Relaxed surfaces of NiGeTeO6 (P42nm)

Miller indices refer to the conventional cell with roughly a = 4.5 Å, c = 9.0 Å. A slab's termination, or an adsorbate's site, needn't be the most stable one. Unless it was free, the lattice is the bulk crystal's, which may come from another functional.

A (320) slab (20 Ge, 20 Ni, 120 O and 20 Te atoms, net moment 0.1 μB), relaxed in r2SCAN+rVV10+U with the first 75 atoms held:
180
Lattice="8.915 0 0 0 16.3484 0 0 0 28.1314" pbc="T T F"
Te 1.495 11.947 11.551
Ni 4.465 11.947 11.551
Ge 7.415 11.947 11.551
O 8.893 13.123 11.786
O 2.908 13.224 11.806
O 6.024 13.194 11.8
O 4.435 8.568 12.098
O 1.566 5.28 12.19
O 7.365 5.286 12.16
O 7.365 8.548 12.198
O 1.566 8.554 12.169
Ni 0.007 15.091 12.179
Ge 2.957 15.091 12.179
Te 5.952 15.091 12.179
O 4.435 5.265 12.261
O 2.908 0.61 12.553
O 6.024 0.639 12.559
O 8.893 0.711 12.573
Te 1.495 1.886 12.808
Ni 4.465 1.886 12.808
Ge 7.415 1.886 12.808
O 8.893 3.062 13.043
O 6.024 3.133 13.058
O 2.908 3.163 13.063
Ni 0.007 5.03 13.437
Ge 2.957 5.03 13.437
Te 5.952 5.03 13.437
O 1.566 11.568 13.447
O 7.365 11.573 13.418
O 1.566 14.841 13.426
O 4.435 14.856 13.355
O 4.435 11.553 13.519
O 7.365 14.835 13.456
O 2.908 6.898 13.81
O 6.024 6.927 13.816
O 8.893 6.998 13.831
Te 1.495 8.174 14.066
Ni 4.465 8.174 14.066
Ge 7.415 8.174 14.066
O 8.893 9.35 14.301
O 6.024 9.421 14.315
O 2.908 9.451 14.321
O 4.435 4.795 14.613
O 1.566 1.507 14.705
O 7.365 1.513 14.675
O 1.566 4.781 14.684
O 7.365 4.775 14.714
Ni 0.007 11.318 14.694
Ge 2.957 11.318 14.694
Te 5.952 11.318 14.694
O 4.435 1.493 14.776
O 2.908 13.185 15.068
O 6.024 13.215 15.074
O 8.893 13.286 15.088
Te 1.495 14.462 15.323
Ni 4.465 14.462 15.323
Ge 7.415 14.462 15.323
O 8.893 15.638 15.558
O 2.908 15.739 15.579
O 6.024 15.709 15.573
O 7.365 7.801 15.933
O 1.566 11.069 15.942
O 4.435 11.083 15.87
Ni 0.007 1.258 15.952
Ge 2.957 1.258 15.952
Te 5.952 1.258 15.952
O 1.566 7.795 15.963
O 4.435 7.781 16.034
O 7.365 11.063 15.971
O 2.908 3.125 16.326
O 6.024 3.154 16.331
O 8.893 3.226 16.346
Te 1.495 4.401 16.581
Ni 4.465 4.401 16.581
Ge 7.415 4.401 16.581
O 4.511 12.654 7.137
O 1.681 12.339 7.235
O 7.334 12.265 7.158
Te 5.984 12.622 8.333
Ge 2.998 12.67 8.278
O 1.612 2.638 8.443
O 4.491 2.762 8.384
O 7.397 2.776 8.362
Ni 0.077 12.46 8.359
O 6.093 14.537 8.537
O 3.033 14.467 8.627
O 8.8 14.516 8.664
Ni 4.533 15.693 9.046
Te 1.517 15.752 8.978
O 6.08 0.545 9.122
Ge 7.451 15.677 9.184
O 8.816 0.536 9.32
O 3.063 0.593 9.289
Ge 3.017 2.465 9.498
Te 6.003 2.539 9.521
O 4.467 12.267 9.526
Ni 0.056 2.504 9.576
O 7.339 9.121 9.644
O 1.597 9.127 9.726
O 4.443 9.072 9.712
O 1.597 12.31 9.686
O 7.354 12.306 9.689
O 2.9 4.503 9.82
O 6.048 4.537 9.87
O 8.877 4.517 9.94
Ni 4.469 5.681 10.286
O 2.872 6.942 10.336
Te 1.486 5.64 10.363
Ge 7.38 5.654 10.407
O 6.038 6.891 10.39
O 8.872 6.861 10.384
O 4.484 2.345 10.785
Ni 0.03 8.86 10.83
Te 5.971 8.868 10.847
O 1.597 2.3 10.941
O 7.348 2.295 10.947
Ge 2.99 8.896 10.87
O 1.577 15.32 10.863
O 7.369 15.295 10.93
O 4.464 15.308 10.985
O 2.932 10.7 11.346
O 6.009 10.737 11.368
O 8.888 10.772 11.356
O 6.013 5.648 16.794
O 8.898 5.588 16.774
O 2.918 5.685 16.812
O 1.56 1.02 17.196
O 4.434 1.024 17.159
O 7.391 1.009 17.209
Ge 2.977 7.536 17.19
Te 5.947 7.518 17.215
Ni 8.912 7.552 17.167
O 1.595 14.127 17.211
O 7.342 14.112 17.203
O 4.477 14.1 17.369
O 2.975 9.361 17.636
O 6.053 9.404 17.733
O 8.802 9.491 17.662
Ge 7.413 10.718 17.712
Ni 4.505 10.641 17.802
Te 1.503 10.717 17.851
O 3.047 11.911 18.084
O 8.81 11.879 18.061
O 6.046 11.792 18.255
O 7.37 4.028 18.441
O 7.391 7.229 18.439
O 1.563 7.286 18.412
O 4.444 7.278 18.413
O 1.588 4.037 18.47
O 4.448 3.984 18.582
Ge 3.011 13.738 18.604
Ni 0.049 13.805 18.556
Te 5.995 13.805 18.616
Te 1.484 0.652 19.019
Ge 7.382 0.682 18.975
O 6.05 15.79 19.039
O 8.875 15.802 18.995
Ni 4.471 0.657 19.131
O 2.897 15.745 19.089
O 8.882 1.797 19.45
O 6.044 1.81 19.478
O 2.86 1.843 19.571
O 1.613 13.503 19.65
Ni 0.035 3.829 19.829
Ge 3.017 3.849 19.83
O 4.479 13.591 19.75
O 7.388 13.583 19.778
Te 5.99 3.809 19.864
O 6.025 5.708 20.192
O 2.876 5.692 20.287
O 8.886 5.808 20.324
Te 1.47 7.062 20.277
Ge 7.384 7.089 20.273
Ni 4.51 7.011 20.444
O 8.901 8.214 20.575
O 2.826 8.131 20.902
O 6.107 8.058 20.896
O 4.447 3.533 20.972
O 7.388 3.524 21.02
O 1.597 3.605 20.957

A (201) slab (20 Ge, 20 Ni, 120 O and 20 Te atoms), relaxed in r2SCAN+rVV10+U with the first 74 atoms held:
180
Lattice="9.0685 0 0 0 18.3975 0 0 0 26.5833" pbc="T T F"
O 3.188 8.389 11.077
O 7.722 8.389 11.077
Ni 0 2.228 11.255
Ni 4.534 2.228 11.255
O 1.368 14.457 11.412
O 5.902 14.457 11.412
O 3.686 16.125 11.524
O 8.221 16.125 11.524
Te 2.267 9.985 11.621
Te 6.801 9.985 11.621
O 0.921 3.964 11.763
O 5.455 3.964 11.763
O 3.166 5.374 11.866
O 7.701 5.374 11.866
Ge 0 17.766 11.982
Ge 4.534 17.766 11.982
O 1.419 11.664 12.069
O 5.953 11.664 12.069
O 3.614 13.267 12.176
O 8.148 13.267 12.176
Ni 2.267 7.106 12.353
Ni 6.801 7.106 12.353
O 0.899 0.939 12.51
O 5.434 0.939 12.51
O 3.115 2.606 12.623
O 7.649 2.606 12.623
Te 0 14.864 12.72
Te 4.534 14.864 12.72
O 1.347 8.843 12.862
O 5.881 8.843 12.862
O 3.635 10.253 12.965
O 8.169 10.253 12.965
Ge 2.267 4.248 13.08
Ge 6.801 4.248 13.08
O 0.848 16.543 13.168
O 5.382 16.543 13.168
O 3.188 18.146 13.275
O 7.722 18.146 13.275
Ni 0 11.985 13.452
Ni 4.534 11.985 13.452
O 1.368 5.817 13.609
O 5.902 5.817 13.609
O 3.686 7.485 13.722
O 8.221 7.485 13.722
Te 2.267 1.345 13.818
Te 6.801 1.345 13.818
O 0.921 13.721 13.96
O 5.455 13.721 13.96
O 3.166 15.132 14.063
O 7.701 15.132 14.063
Ge 0 9.126 14.179
Ge 4.534 9.126 14.179
O 1.419 3.024 14.266
O 5.953 3.024 14.266
O 3.614 4.628 14.373
O 8.148 4.628 14.373
Ni 2.267 16.864 14.551
Ni 6.801 16.864 14.551
O 0.899 10.696 14.708
O 5.434 10.696 14.708
O 3.115 12.364 14.82
O 7.649 12.364 14.82
Te 0 6.224 14.917
Te 4.534 6.224 14.917
O 1.347 0.203 15.059
O 5.881 0.203 15.059
O 3.635 1.613 15.162
O 8.169 1.613 15.162
Ge 2.267 14.005 15.278
Ge 6.801 14.005 15.278
O 0.848 7.903 15.365
O 5.382 7.903 15.365
O 3.188 9.506 15.472
O 7.722 9.506 15.472
O 3.965 15.422 6.846
O 8.499 15.422 6.846
O 3.7 12.004 7.684
O 8.234 12.004 7.684
Ge 0.123 16.576 7.928
Ge 4.657 16.576 7.928
O 0.985 18.142 7.919
O 5.519 18.142 7.919
O 2.916 1.683 8.168
O 7.451 1.683 8.168
Te 4.505 13.595 8.263
Te 9.039 13.595 8.263
O 4.026 8.951 8.382
O 8.56 8.951 8.382
O 0.948 15.369 8.904
O 5.482 15.369 8.904
O 3.194 17.067 8.868
O 7.728 17.067 8.868
O 1.263 4.538 9
O 5.797 4.538 9
Ni 0.005 10.737 9.004
Ni 4.54 10.737 9.004
Ge 2.218 3.094 9.084
Ge 6.752 3.093 9.084
O 3.695 6.302 9.286
O 8.229 6.302 9.286
Te 2.231 0.229 9.351
Te 6.765 0.229 9.351
O 1.017 12.505 9.497
O 5.551 12.505 9.497
O 3.206 13.999 9.631
O 7.74 13.999 9.631
Ge 4.39 8.032 9.771
Ge 8.924 8.032 9.771
O 1.291 1.827 9.929
O 5.825 1.827 9.929
O 3.641 3.52 10.011
O 8.175 3.52 10.011
Ni 2.301 15.729 10.216
Ni 6.835 15.729 10.216
O 0.994 9.531 10.273
O 5.528 9.531 10.273
O 3.173 11.22 10.432
O 7.707 11.22 10.432
Te 0.027 5.176 10.502
Te 4.562 5.176 10.502
O 1.289 17.497 10.58
O 5.823 17.497 10.58
O 3.579 0.522 10.719
O 8.113 0.522 10.719
O 0.943 6.807 10.87
O 5.477 6.807 10.87
Ge 2.277 12.857 10.874
Ge 6.811 12.857 10.874
Ni 4.498 3.345 15.634
Ni 9.032 3.345 15.634
O 1.293 15.593 15.778
O 5.827 15.593 15.778
O 3.688 17.275 15.948
O 8.222 17.275 15.948
O 0.937 5.053 16.11
O 5.471 5.053 16.11
Te 2.279 11.118 16.113
Te 6.813 11.118 16.113
O 3.244 6.521 16.3
O 7.779 6.521 16.3
Ge 0.017 0.437 16.36
Ge 4.551 0.437 16.36
O 1.327 12.774 16.415
O 5.862 12.774 16.415
O 3.485 14.436 16.595
O 8.019 14.436 16.595
Ni 2.339 8.217 16.689
Ni 6.873 8.217 16.689
O 0.976 2.099 16.799
O 5.51 2.099 16.799
O 3.222 3.865 17.148
O 7.756 3.865 17.148
O 1.479 9.775 17.233
O 6.013 9.775 17.233
Te 4.519 15.973 17.248
Te 9.053 15.973 17.248
O 3.526 11.488 17.448
O 8.06 11.488 17.448
Ge 2.096 5.438 17.463
Ge 6.63 5.438 17.463
O 0.937 17.75 17.55
O 5.471 17.75 17.55
O 3.384 1.076 17.728
O 7.918 1.076 17.728
Ni 4.438 13.118 17.684
Ni 8.972 13.118 17.684
Te 2.177 2.554 18.146
Te 6.711 2.554 18.146
O 1.701 7.024 18.056
O 6.235 7.024 18.056
O 0.783 14.726 18.36
O 5.317 14.726 18.36
O 3.297 16.492 18.567
O 7.831 16.492 18.567
O 1.41 4.223 18.713
O 5.945 4.223 18.713
Ni 2.415 18.102 18.772
Ni 6.949 18.102 18.772
O 1.711 1.489 19.562
O 6.245 1.489 19.562

A (111) slab (16 Ge, 16 Ni, 96 O and 16 Te atoms, net moment 1.1 μB), relaxed in r2SCAN+rVV10+U with the first 54 atoms held:
144
Lattice="10.0018 0 0 4.1111 12.1479 0 0 0 26.3448" pbc="T T F"
Te 5.305 1.589 11.177
O 5.989 3.4 11.201
O 6.805 5.809 11.201
Te 7.361 7.663 11.177
O 8.045 9.474 11.201
O 8.86 11.883 11.201
O 9.75 0.085 11.513
O 11.806 6.159 11.513
Ge 7.637 4.185 11.672
Ge 9.693 10.259 11.672
O 3.569 2.177 11.792
O 5.625 8.251 11.792
Ni 7.953 0.693 12.182
O 8.57 2.603 12.173
O 9.339 4.875 12.173
Ni 10.008 6.767 12.182
O 10.626 8.677 12.173
O 11.394 10.949 12.173
O 4.338 5.302 12.553
O 6.393 11.376 12.553
Te 10.306 3.282 12.686
Te 12.362 9.356 12.686
O 6.148 1.304 12.881
O 8.203 7.378 12.881
O 1.147 1.622 13.164
O 1.981 4.089 13.164
Ge 2.636 5.878 13.181
O 3.202 7.696 13.164
O 4.037 10.163 13.164
Ge 4.692 11.951 13.181
O 6.982 4.407 13.447
O 9.038 10.481 13.447
Ni 2.952 2.386 13.691
Ni 5.008 8.46 13.691
O 8.935 0.361 13.907
O 10.99 6.435 13.907
O 3.934 0.711 14.218
O 4.749 3.12 14.218
Te 5.305 4.974 14.194
O 5.989 6.785 14.218
O 6.805 9.194 14.218
Te 7.361 11.048 14.194
O 9.75 3.47 14.53
O 11.806 9.544 14.53
Ge 5.581 1.496 14.689
Ge 7.637 7.57 14.689
O 3.569 5.562 14.809
O 5.625 11.636 14.809
O 7.283 2.186 15.19
Ni 7.953 4.078 15.199
O 8.57 5.988 15.19
O 9.339 8.26 15.19
Ni 10.008 10.152 15.199
O 10.626 12.062 15.19
O 3.605 0.399 6.686
O 6.756 9.666 6.678
O 8.969 3.749 7.31
O 11.134 9.766 7.294
Ge 6.75 11.266 7.314
Ni 4.858 1.422 7.678
Ni 7.094 8.089 7.677
O 5.141 11.803 7.848
O 2.829 5.432 7.897
O 6.824 2.299 8.026
O 8.105 6.185 8.052
O 8.97 8.439 8.082
O 10.242 12.135 8.075
Te 7.471 4.246 8.22
Te 9.65 10.268 8.221
O 1.912 2.858 8.515
O 5.763 4.799 8.454
O 3.967 8.825 8.522
Ge 7.634 0.844 8.8
Ge 9.652 6.843 8.819
O 7.918 10.871 8.775
O 9.362 1.49 9.064
Ni 10.111 3.363 9.061
O 11.361 7.531 9.085
Ni 12.213 9.379 9.06
O 12.695 11.382 9.08
O 10.503 5.283 9.249
O 4.375 1.898 9.509
O 6.433 7.985 9.512
Te 2.369 5.89 9.606
Te 4.459 12.03 9.634
O 8.247 3.932 9.901
O 10.373 10.033 9.912
O 2.023 0.704 10.1
O 4.054 6.737 10.103
Ge 4.667 8.53 10.147
O 5.311 10.386 10.133
Ge 2.632 2.546 10.164
O 3.233 4.295 10.304
O 6.987 1.012 10.459
O 9.035 7.131 10.474
Ni 5.029 5.067 10.614
Ni 7.078 11.153 10.7
O 10.959 3.023 10.893
O 13.042 9.129 10.894
O 2.32 2.611 15.601
O 4.387 8.657 15.617
Te 10.31 6.666 15.667
Te 8.225 0.601 15.768
O 6.193 4.687 15.86
O 8.237 10.737 15.86
O 9.94 1.395 16.188
Ge 10.635 3.176 16.224
O 11.144 5.021 16.193
O 11.975 7.469 16.19
Ge 12.697 9.238 16.227
O 13.219 11.072 16.183
O 4.878 1.72 16.415
O 6.968 7.812 16.45
Ni 2.929 5.787 16.843
Ni 4.944 11.86 16.888
O 8.984 3.791 17.003
O 11.002 9.754 17.003
O 2.647 0.397 17.32
Te 3.228 2.307 17.321
O 3.942 4.136 17.313
O 4.764 6.434 17.35
Te 5.288 8.35 17.351
O 6.019 10.237 17.358
O 7.642 0.793 17.55
O 9.669 6.885 17.461
Ge 5.63 4.818 17.563
Ge 7.709 10.977 17.556
O 1.48 2.874 17.875
O 3.546 8.967 17.877
Ni 5.859 1.4 18.088
O 6.426 3.315 18.238
Ni 7.879 7.49 18.186
O 9.248 11.689 18.234
O 7.214 5.558 18.328
O 8.517 9.43 18.322
O 4.245 12.086 18.527
O 2.291 6.004 18.686
Te 8.33 4.026 18.791
Te 10.337 9.967 18.787
O 4.147 1.969 18.89
Ge 10.716 6.531 18.921
O 6.16 8.087 18.946
O 9.569 5.359 19.595
O 10.505 8.159 19.594

A (214) slab (16 Ge, 16 Ni, 96 O and 16 Te atoms), relaxed in r2SCAN+rVV10+U with the first 53 atoms held:
144
Lattice="10.1388 0 0 -4.0555 12.0526 0 0 0 26.2671" pbc="T T F"
O 2.439 6.071 11.054
O 9.918 0.173 11.195
Ni 2.028 4.088 11.188
O 4.248 8.009 11.19
O 1.626 2.123 11.345
Te 5.069 2.306 11.439
O 8.513 2.383 11.63
O 0.124 4.537 11.638
Ge 8.111 0.542 11.673
O 1.835 8.55 11.785
O 3.676 10.736 11.827
Ni -3.042 10.797 11.938
O 0.379 10.902 12.01
O 6.305 0.984 12.085
O 7.987 5.048 12.199
O -0.412 7.138 12.226
Te 0 9.015 12.189
Ge 3.042 7.25 12.423
O 6.495 7.436 12.554
O 3.834 1.538 12.695
Ni 6.083 5.453 12.688
O -1.835 9.373 12.69
O 5.681 3.488 12.845
Te -1.014 3.671 12.939
O 2.43 3.747 13.13
O 4.179 5.902 13.138
Ge 2.028 1.906 13.173
O 1.649 0.048 13.327
O 5.891 9.915 13.285
Ni 5.069 0.109 13.438
O 8.49 0.214 13.51
O 0.221 2.348 13.585
O 1.904 6.412 13.699
O 3.644 8.503 13.726
Te 4.056 10.379 13.689
Ge 7.097 8.615 13.923
O 0.412 8.801 14.054
O 7.89 2.902 14.194
Ni 0 6.818 14.188
O 2.22 10.738 14.189
O -0.402 4.853 14.344
Te 3.042 5.035 14.439
O 6.485 5.112 14.629
O -1.904 7.267 14.638
Ge 6.083 3.271 14.673
O 5.704 1.412 14.827
O -0.193 11.279 14.784
Ni 9.125 1.474 14.938
O 2.407 1.579 15.009
O 4.277 3.713 15.085
O 5.96 7.777 15.198
O -2.439 9.867 15.226
Te -2.028 11.744 15.189
O -0.018 4.218 7.144
O -1.75 6.479 7.127
O 2.548 10.098 7.079
O 1.82 6.853 7.309
O -0.056 9.013 7.423
O 6.168 0.786 7.534
O 7.752 3.035 7.627
Ge 1.573 8.687 7.582
Ni 5.259 6.683 7.68
Te 8.216 4.794 7.754
O -2.68 9.335 7.819
O 4.441 3.179 8.047
O 6.261 5.158 8.1
Ni 4.28 1.355 8.23
Ge 0.883 3.256 8.261
Te 2.945 11.496 8.434
O -0.365 11.637 8.395
O 2.053 1.879 8.496
Ni -1.277 8.172 8.648
O -3.681 11.79 8.608
O 3.859 5.778 8.675
Ge 6.247 9.987 8.806
O 5.525 8.006 8.914
O 4.366 10.278 8.915
O 1.733 4.453 9.222
Te 2.056 6.363 9.18
O 2.4 8.246 9.177
O -0.195 2.314 9.323
Ge 5.009 4.348 9.3
O -1.529 4.658 9.592
O 0.182 6.639 9.582
Ni 8.033 2.669 9.674
O 1.794 10.741 9.693
O 7.688 0.679 9.803
Te 1.011 0.909 9.936
O 6.215 3.161 10.15
Ge -0.048 11.205 10.131
O 4.501 1.021 10.157
O -2.239 7.163 10.177
O -0.435 9.358 10.297
Ni 3.102 9.448 10.511
O 6.46 9.508 10.564
O -1.821 11.667 10.592
O 3.919 3.67 10.701
O 5.651 5.729 10.682
Te 6.066 7.587 10.698
Ge -0.999 5.925 10.923
Ge 1.011 9.945 15.436
O 4.49 10.183 15.565
O 0.199 0.059 15.684
O 1.842 4.308 15.72
Ni 4.073 8.195 15.678
O 3.711 6.237 15.77
Te 7.116 6.428 16.012
O 2.181 8.628 16.123
O -0.319 2.766 16.234
Ge 0.046 4.704 16.224
O 0.405 6.512 16.208
O 7.931 0.612 16.282
O 6.467 2.927 16.526
Ni 3.094 3.017 16.627
O 8.369 5.043 16.626
Te 6.08 1.037 16.72
O -0.101 9.139 16.691
O 1.539 11.22 16.702
Ge 5.07 11.419 16.932
O 4.182 1.467 17.11
Ni -2.005 9.388 17.12
O -1.702 11.464 17.061
O 5.916 5.553 17.284
O -2.489 7.569 17.375
Ge 3.954 5.817 17.522
Te 1.112 7.81 17.559
O 4.553 7.759 17.639
O 6.23 10.019 17.709
Ni 7.229 4.066 17.883
O 3.822 4.204 18.031
O 0.519 4.251 17.987
Te -0.057 2.425 18.065
O 2.37 6.504 18.131
Ge 3.1 0.571 18.217
O 9.808 0.561 18.24
O 1.912 1.985 18.219
O 3.881 10.57 18.191
O 6.343 0.822 18.524
Ni 1.608 10.991 18.698
O -0.217 7.441 18.838
Te 4.95 9.146 18.811
O 8.473 2.886 18.856
O 1.704 9.06 18.865
O -0.209 11.638 19.359

A (112) slab (16 Ge, 16 Ni, 96 O and 16 Te atoms), relaxed in r2SCAN+rVV10+U with the first 50 atoms held:
144
Lattice="12.7167 0 0 -6.2498 11.0749 0 0 0 24.1823" pbc="T T F"
O -0.729 4.138 10.052
O 2.505 9.676 10.052
O 9.964 1.607 10.708
O 0.481 7.145 10.708
O 7.328 0.941 10.79
Ge 8.323 2.565 10.819
O 9.249 4.23 10.79
Ge 3.582 5.334 10.819
O -2.155 6.479 10.79
Ge -1.16 8.103 10.819
O -0.235 9.768 10.79
Ge -5.902 10.872 10.819
O 6.707 3.509 11.039
O -2.777 9.047 11.039
O 4.756 0.936 11.577
O 7.989 6.473 11.577
O 1.989 0.227 11.682
Ni 3.022 1.948 11.699
O 4.013 3.694 11.682
Ni -1.72 4.717 11.699
O 5.222 5.765 11.682
Ni 6.255 7.486 11.699
O 7.246 9.231 11.682
Ni 1.513 10.255 11.699
O 1.273 2.969 11.847
O 4.507 8.507 11.847
O 12.07 0.378 12.336
O 2.586 5.915 12.336
Te 10.422 1.34 12.567
O -1.269 2.981 12.609
Te 5.681 4.108 12.567
O 0.014 5.177 12.609
Te 0.939 6.877 12.567
O 1.965 8.518 12.609
Te -3.802 9.646 12.567
O 3.247 10.715 12.609
O 8.755 2.313 12.655
O -0.729 7.851 12.655
O -2.753 5.32 13.311
O 0.481 10.858 13.311
Ge 5.09 0.741 13.422
O 6.015 2.406 13.393
Ge 0.348 3.51 13.422
O 7.328 4.654 13.393
Ge 8.323 6.278 13.422
O -3.468 7.943 13.393
Ge 3.582 9.047 13.422
O -2.155 10.192 13.393
O 3.473 1.685 13.642
O 6.707 7.222 13.642
O 5.921 3.969 7.08
O -3.562 9.505 7.08
O 12.26 0.265 7.18
O 2.776 5.802 7.182
O 2.142 0.999 7.279
O 3.416 3.179 7.278
O 5.374 6.537 7.279
O 6.649 8.717 7.279
Te 8.869 2.244 7.367
Te 4.345 4.887 7.445
Te -0.616 7.783 7.367
Te -5.138 10.424 7.445
O 9.328 0.46 7.82
O 10.649 2.721 7.82
O -0.155 5.999 7.82
O 1.165 8.258 7.821
O 0.429 3.462 8.078
O 3.662 8.998 8.077
Ge 3.472 1.684 8.259
Ge -1.151 4.382 8.349
O -2.702 5.289 8.345
Ge 6.705 7.221 8.259
Ge 2.082 9.919 8.349
O 0.531 10.825 8.345
Ni 11.18 0.897 8.827
Ni 1.695 6.435 8.828
O 8.023 2.74 8.941
O -1.46 8.277 8.941
O 5.259 2.019 8.99
O 7.292 5.503 8.991
O -4.224 7.556 8.99
O -2.191 11.04 8.991
Ni 6.269 3.765 9.097
Ni -3.214 9.302 9.097
O 4.557 4.763 9.318
O -4.926 10.301 9.318
O 2.585 2.204 9.739
O 5.818 7.741 9.739
O 0.021 1.452 9.927
O 1.979 4.806 9.927
O 3.254 6.99 9.927
O 5.213 10.342 9.927
Te 5.679 0.397 9.956
Te 0.943 3.162 9.952
Te 8.912 5.934 9.956
Te 4.176 8.7 9.952
O 4.737 4.681 14.087
O -4.746 10.219 14.087
O 0.782 1.855 14.216
O 2.012 3.937 14.212
O 4.016 7.393 14.215
O 5.245 9.474 14.212
Ni 12.501 0.122 14.37
O 10.764 1.107 14.424
Ni 7.716 2.94 14.414
Ni 3.018 5.659 14.37
O 1.28 6.645 14.424
Ni -1.768 8.478 14.414
O -0.628 4.103 14.888
O 2.605 9.64 14.888
O 9.447 3.349 15.231
Te -2.27 5.038 15.217
O -0.037 8.887 15.231
Te 0.963 10.576 15.217
O 5.502 0.481 15.269
O 8.161 1.242 15.276
Te 2.384 2.318 15.28
O 8.735 6.018 15.269
O -1.323 6.78 15.276
Te 5.617 7.856 15.28
Ge 5.148 4.599 15.856
Ge -4.335 10.137 15.856
O 2.809 0.616 16.034
Ge 9.978 1.661 16.003
O 6.042 6.153 16.034
Ge 0.494 7.198 16.002
O 4.049 2.942 16.056
O 7.282 8.481 16.056
O 6.495 3.5 16.17
O -2.987 9.037 16.167
O 3.548 5.37 16.262
O -5.935 10.907 16.262
Ni 5.582 1.887 16.503
Ni -3.902 7.424 16.502
O 1.436 2.889 16.748
O 4.669 8.427 16.748
O 11.336 2.225 16.933
Ni -0.259 3.811 16.851
O 1.851 7.764 16.933
Ni 2.974 9.349 16.851
O 9.816 0.203 17.043
O -2.035 4.914 17.037
O 0.331 5.741 17.043
O 1.197 10.453 17.037

A (302) slab (16 Ge, 16 Ni, 96 O and 16 Te atoms, net moment 1.9 μB), relaxed in r2SCAN+rVV10+U with the first 62 atoms held:
144
Lattice="4.5342 0 0 0 28.2405 0 0 0 27.6109" pbc="T T F"
O 3.686 3.017 11.424
O 1.368 4.688 11.442
Ni 2.267 21.842 11.521
O 3.188 10.764 11.58
O 0.848 12.371 11.599
Ge 0 1.345 11.752
O 3.635 18.658 11.885
O 1.347 20.072 11.893
Te 2.267 9.13 11.998
O 3.115 26.308 12.14
Ni 0 16.893 12.237
O 0.899 27.979 12.157
O 3.614 5.815 12.296
O 1.419 7.422 12.314
Ge 2.267 24.636 12.468
O 3.166 13.708 12.601
O 0.921 15.122 12.608
Te 0 4.181 12.714
O 3.686 21.359 12.855
O 1.368 23.03 12.873
O 3.188 0.865 13.012
O 0.848 2.472 13.03
Ni 2.267 11.943 12.952
Ge 0 19.687 13.184
O 3.635 8.759 13.317
O 1.347 10.173 13.324
Te 2.267 27.472 13.43
O 3.115 16.409 13.571
O 0.899 18.08 13.589
Ni 0 6.994 13.668
O 3.614 24.157 13.727
O 1.419 25.763 13.746
Ge 2.267 14.737 13.899
O 3.166 3.809 14.032
O 0.921 5.224 14.04
Te 0 22.523 14.145
O 3.686 11.46 14.287
O 1.368 13.131 14.304
Ni 2.267 2.044 14.384
O 3.188 19.207 14.443
O 0.848 20.814 14.461
Ge 0 9.788 14.615
O 3.635 27.101 14.748
O 1.347 0.274 14.755
Te 2.267 17.573 14.861
O 3.115 6.51 15.003
O 0.899 8.181 15.02
Ni 0 25.336 15.099
O 3.614 14.258 15.159
O 1.419 15.865 15.177
Ge 2.267 4.838 15.331
O 3.166 22.151 15.464
O 0.921 23.565 15.471
Te 0 12.624 15.577
O 3.686 1.561 15.718
O 1.368 3.232 15.736
Ni 2.267 20.386 15.815
O 3.188 9.308 15.874
O 0.848 10.915 15.893
Ge 0 28.129 16.047
O 3.635 17.202 16.18
O 1.347 18.616 16.187
O 3.947 4.086 6.795
O 0.965 1.309 7.678
Ge 0.106 2.872 7.798
O 2.873 27.616 7.767
O 3.694 7.454 7.934
O 1.256 24.706 8.314
Te 4.499 5.819 8.37
O 3.849 22.83 8.442
Ge 2.17 26.161 8.574
O 3.182 2.303 8.71
O 0.95 19.903 8.735
O 0.94 3.99 8.866
O 4.044 10.415 8.87
O 2.808 17.35 8.899
Te 2.204 0.725 9.071
Ge 0.013 21.251 9.13
Ni 0.015 8.607 9.347
O 3.626 25.653 9.416
O 1.242 27.332 9.535
O 3.203 5.294 9.701
O 1.015 6.793 9.687
Te 0.037 24.01 9.784
O 1.254 14.635 9.85
Ge 2.19 16.1 9.921
O 3.676 12.967 9.969
Ni 2.298 3.529 10.148
O 1.015 22.416 10.138
O 3.233 20.806 10.177
Ge 4.381 11.263 10.32
O 3.549 0.309 10.413
O 1.27 1.746 10.383
Te 2.269 18.995 10.473
O 3.178 7.986 10.723
O 0.993 9.692 10.701
O 3.619 15.681 10.903
Ni 4.476 26.82 10.884
Ge 2.276 6.333 11.029
O 1.367 17.295 10.979
O 1.011 25.08 11.044
O 3.231 23.643 11.121
Te 0.008 14.035 11.258
Te 2.279 7.654 16.384
O 0.959 26.535 16.413
Ni 4.504 15.437 16.501
O 3.086 24.816 16.451
O 3.526 4.343 16.579
O 1.34 5.968 16.582
Ge 2.204 23.144 16.801
O 3.243 12.208 16.939
O 0.929 13.69 16.871
Te 4.512 2.737 17.063
O 1.265 21.542 17.149
Ni 2.341 10.496 17.182
O 3.672 19.858 17.197
O 0.925 1.033 17.27
O 3.311 27.616 17.326
Ge 0.021 18.263 17.452
O 1.49 8.907 17.614
O 3.532 7.182 17.687
Ni 4.434 5.546 17.813
O 0.976 16.582 17.778
Te 2.283 25.992 17.798
O 3.226 14.794 17.978
O 1.291 24.314 17.995
O 3.448 22.621 18.077
Ge 2.098 13.196 18.171
Ni 2.334 0.581 18.448
O 3.246 2.166 18.355
O 0.712 3.861 18.369
O 1.7 11.562 18.636
Te 4.495 21.028 18.586
O 0.931 19.263 18.745
O 3.387 17.53 18.782
O 1.512 27.211 19.01
Te 2.184 16.016 19.075
O 3.494 25.45 19.127
Ni 4.423 23.851 19.21
O 1.425 14.307 19.522
O 0.766 22.23 19.763
Ni 2.409 18.795 19.937
O 3.293 20.427 19.884
O 1.716 16.965 20.574
